Relaxed crystal structures

IrHgIn3 (Pm-3m), relaxed in r2SCAN:
{"group": "Pm-3m", "cell": {"a": 5.169}, "sites": [["Ir", "1a", 0, 0, 0], ["Hg", "1b", 0.5, 0.5, 0.5], ["In", "3d", 0.5, 0, 0]]}
